Relaxed point defects in Cu3PO4 (P-3m1)

Each is one defect in a periodic cell, named by the atoms that it adds and removes. Nearby atoms may have rearranged, and its site needn't be the most stable one. Unless it was free, the lattice is the bulk crystal's, which may come from another functional.

P in place of one O atom (Cu36O47P13, charge -3), loosely relaxed in r2SCAN:
96
Lattice="0 0 10.5446 9.4625 5.4631 0 0 10.9263 0" pbc="T T T"
P 0.044 3.658 0.403
O 3.153 9.138 0.4
O 6.321 14.562 0.406
Cu 5.148 10.087 0.964
Cu 6.463 12.27 0.988
Cu 8.137 4.865 1.053
Cu 1.255 10.382 1.082
Cu 4.329 4.62 1.191
Cu 3.007 6.913 1.17
Cu 9.401 7.075 1.177
P 6.197 7.228 1.207
Cu 7.674 10.065 1.161
Cu 1.778 4.681 1.268
P 3.293 12.659 1.293
P 9.449 12.895 1.266
O 4.877 6.463 1.442
O 9.457 14.415 1.537
O 4.6 11.906 1.607
O 3.398 3.117 1.948
O 7.318 6.435 1.885
O 1.241 6.852 1.935
O 6.076 8.587 1.891
O 2.145 11.888 1.943
O 8.21 12.311 1.932
O 1.227 4.35 3.414
O 9.445 7.658 3.413
O 8.204 9.815 3.424
O 5.104 4.417 3.814
O 3.226 7.646 3.824
O 1.874 9.72 3.818
O 4.347 9.852 3.802
O 6.215 13.134 3.845
O 7.571 15.208 3.787
Cu 1.262 0.736 4.031
Cu 3.116 3.951 4.041
Cu 1.832 6.167 4.043
Cu 8.193 6.201 4.029
P 9.446 9.092 3.987
Cu 6.32 9.432 4.023
Cu 5.063 11.613 4.003
Cu 7.581 11.644 4.024
Cu 9.449 14.951 4.006
Cu 4.341 6.13 4.114
P 6.306 3.64 4.375
P 3.152 9.081 4.373
O 3.063 1.851 4.697
O 6.375 7.311 4.736
O 9.449 12.665 4.712
O 9.46 9.089 5.513
O 6.325 3.675 5.906
O 3.159 9.088 5.904
P 0.004 7.311 6.246
P 3.182 12.733 6.23
Cu 0.019 1.429 6.274
Cu 1.967 4.773 6.294
P 6.306 7.279 6.271
Cu 7.537 10.24 6.274
Cu 8.19 4.77 6.623
Cu 1.302 10.234 6.63
Cu 4.435 4.702 6.667
Cu 3.137 6.948 6.682
O 0.02 8.78 6.694
Cu 5.065 10.165 6.652
O 4.463 12.01 6.658
Cu 6.356 12.409 6.687
O 3.22 3.221 6.806
O 5.042 6.549 6.758
O 1.244 6.629 6.818
O 1.995 12 6.847
O 7.516 6.555 6.859
O 6.276 8.69 6.854
O 8.237 12.114 6.859
O 0.064 2.196 8.32
O 8.272 9.838 8.294
O 1.335 4.382 8.355
P 0.061 3.652 8.802
O 4.308 9.893 8.803
O 6.19 13.156 8.833
O 7.542 15.26 8.842
O 5.032 4.429 8.912
O 3.151 7.666 8.886
O 1.824 9.783 8.878
Cu 4.12 6.068 9.321
Cu 9.417 15.281 9.339
P 6.278 3.651 9.41
P 3.118 9.125 9.403
Cu 5.372 11.457 9.383
Cu 8.235 6.486 9.616
Cu 6.591 9.349 9.592
Cu 1.248 1.02 9.677
Cu 2.927 3.895 9.75
Cu 1.673 6.029 9.718
Cu 7.846 11.46 9.655
O 6.439 7.362 10.221
O 3.086 1.866 10.302
O 0.009 7.169 10.278

P in place of one Cu atom (Cu35O48P13, charge +2), loosely relaxed in r2SCAN:
96
Lattice="0 0 10.5446 9.4625 5.4631 0 0 10.9263 0" pbc="T T T"
O 6.508 14.543 0.333
P 6.748 11.35 0.387
O 0.156 3.501 0.529
O 2.914 9.12 0.598
Cu 3.957 4.902 0.84
Cu 0.966 10.289 0.775
P 9.354 12.741 0.928
P 2.991 1.807 1.028
P 6.145 7.294 1.163
O 8.063 11.849 1.331
Cu 5.695 13.161 1.326
Cu 1.589 4.718 1.448
Cu 8.039 4.788 1.401
Cu 9.24 7.05 1.426
O 1.708 1.121 1.509
O 3.036 3.279 1.508
Cu 2.942 7.083 1.474
O 9.218 14.146 1.5
O 4.875 6.489 1.554
Cu 5.101 10.284 1.605
O 1.027 6.58 1.677
O 7.364 6.565 1.802
O 6.09 8.67 1.818
O 4.171 12.017 1.76
O 6.33 13.087 3.466
O 5.07 4.298 3.585
O 1.272 4.325 3.703
O 3.137 7.642 3.71
O 1.885 9.795 3.716
O 4.378 9.807 3.67
O 7.552 15.246 3.67
O 0.004 2.186 3.759
O 8.246 9.822 3.791
Cu 6.334 9.385 3.936
Cu 3.19 3.938 4.016
Cu 4.484 6.15 3.986
Cu 1.198 11.583 3.988
Cu 7.556 11.634 4.017
Cu 9.45 14.856 4.012
Cu 1.959 6.124 4.123
Cu 8.144 6.174 4.053
Cu 5.067 11.62 4.214
P 6.297 14.49 4.151
P 0.027 3.629 4.316
P 3.141 9.089 4.26
O 6.255 7.307 4.755
O 9.415 12.691 4.786
O 3.357 12.745 4.864
O 6.258 14.377 5.676
O 3.189 9.116 5.794
O 0.079 3.63 5.85
Cu 4.409 4.742 6.335
P 0.035 7.242 6.313
P 6.316 7.283 6.291
Cu 6.321 12.366 6.339
Cu 1.312 10.172 6.437
P 3.225 12.723 6.386
Cu 7.594 10.145 6.52
Cu 5.062 10.179 6.526
Cu 8.271 15.681 6.495
Cu 0.018 1.494 6.629
Cu 1.898 4.694 6.605
Cu 3.186 6.919 6.622
O 1.306 6.572 6.847
O 7.57 6.553 6.791
O 5.085 6.554 6.881
O 6.323 8.713 6.888
O 8.287 11.938 6.934
O 1.93 12.033 6.852
O 9.455 14.149 6.865
O 3.229 3.232 6.959
O 4.405 11.956 7.058
O 6.468 13.199 8.686
O 5.251 4.399 8.819
O 2.174 9.778 8.802
O 7.769 15.342 8.879
O 0.142 2.124 8.959
O 1.397 4.329 9.005
Cu 0.254 9.364 9.027
O 8.378 9.74 8.98
Cu 7.818 11.712 8.976
Cu 3.352 3.91 9.112
O 3.358 7.639 9.119
Cu 1.495 11.595 9.095
Cu 4.679 6.207 9.191
Cu 5.044 11.828 9.178
P 6.505 14.602 9.333
O 4.598 9.843 9.368
Cu 6.535 9.394 9.534
P 0.17 3.557 9.55
Cu 2.224 6.048 9.676
Cu 8.566 6.044 9.745
P 3.272 9.086 9.653
O 0.033 7.247 9.956
O 3.175 12.668 10.046
O 6.311 7.354 10.182

P in place of one Cu atom (Cu35O48P13, charge +1, atomic moments summing to 0.8 μB), loosely relaxed in r2SCAN:
96
Lattice="0 0 10.5446 9.4625 5.4631 0 0 10.9263 0" pbc="T T T"
O 6.506 14.556 0.305
P 6.784 11.36 0.414
O 0.146 3.512 0.511
O 2.888 9.112 0.562
Cu 3.947 4.894 0.779
Cu 0.987 10.286 0.771
P 9.366 12.751 0.95
P 2.994 1.817 1.036
P 6.132 7.292 1.189
Cu 5.692 13.167 1.296
Cu 1.579 4.742 1.439
Cu 8.046 4.79 1.404
Cu 9.249 7.05 1.433
Cu 2.978 7.088 1.449
O 8.113 11.844 1.384
O 1.711 1.128 1.513
O 3.019 3.295 1.497
O 9.226 14.158 1.518
O 4.885 6.439 1.561
Cu 5.168 10.346 1.626
O 1.068 6.619 1.685
O 7.371 6.568 1.799
O 4.164 12.047 1.789
O 6.022 8.632 1.89
O 6.341 13.08 3.473
O 5.068 4.276 3.577
O 1.271 4.334 3.706
O 3.15 7.649 3.713
O 1.877 9.79 3.714
O 4.363 9.824 3.708
O 7.547 15.246 3.682
O 0.018 2.188 3.761
O 8.247 9.81 3.793
Cu 4.489 6.141 3.928
Cu 6.325 9.392 3.931
Cu 3.186 3.938 4.016
Cu 1.199 11.581 3.989
Cu 7.552 11.619 4.018
Cu 9.443 14.863 4.017
Cu 1.972 6.131 4.127
Cu 8.149 6.178 4.056
Cu 5.071 11.627 4.219
P 6.296 14.48 4.154
P 0.032 3.631 4.319
P 3.132 9.091 4.274
O 6.263 7.277 4.729
O 9.422 12.676 4.791
O 3.354 12.746 4.862
O 6.242 14.382 5.681
O 3.148 9.1 5.808
O 0.096 3.636 5.852
Cu 4.404 4.744 6.325
P 0.035 7.232 6.318
P 6.31 7.278 6.265
Cu 1.299 10.173 6.438
Cu 6.322 12.376 6.395
P 3.217 12.725 6.383
Cu 7.586 10.149 6.529
Cu 5.063 10.19 6.536
Cu 8.261 15.677 6.512
Cu 0.004 1.485 6.629
Cu 1.904 4.697 6.61
Cu 3.186 6.918 6.629
O 1.915 1.118 6.841
O 7.561 6.558 6.787
O 6.311 8.713 6.834
O 1.308 6.575 6.862
O 5.082 6.556 6.862
O 8.297 11.925 6.943
O 9.442 14.14 6.864
O 3.233 3.23 6.965
O 4.381 11.946 7.054
O 6.465 13.234 8.634
O 5.249 4.427 8.807
O 2.164 9.764 8.765
O 8.374 9.694 8.932
O 7.766 15.373 8.866
O 0.158 2.096 8.96
O 1.393 4.307 8.988
Cu 0.244 9.346 9.026
Cu 7.825 11.696 9.004
Cu 3.356 3.907 9.1
O 3.335 7.629 9.096
Cu 1.51 11.576 9.087
Cu 4.665 6.216 9.196
Cu 5.074 11.821 9.202
O 4.587 9.824 9.325
P 6.503 14.615 9.304
P 0.162 3.538 9.531
P 3.265 9.081 9.622
Cu 6.544 9.429 9.596
Cu 2.213 6.024 9.683
Cu 8.604 6.023 9.786
O 0.029 7.26 9.974
O 3.193 12.646 10.056
O 6.283 7.404 10.213
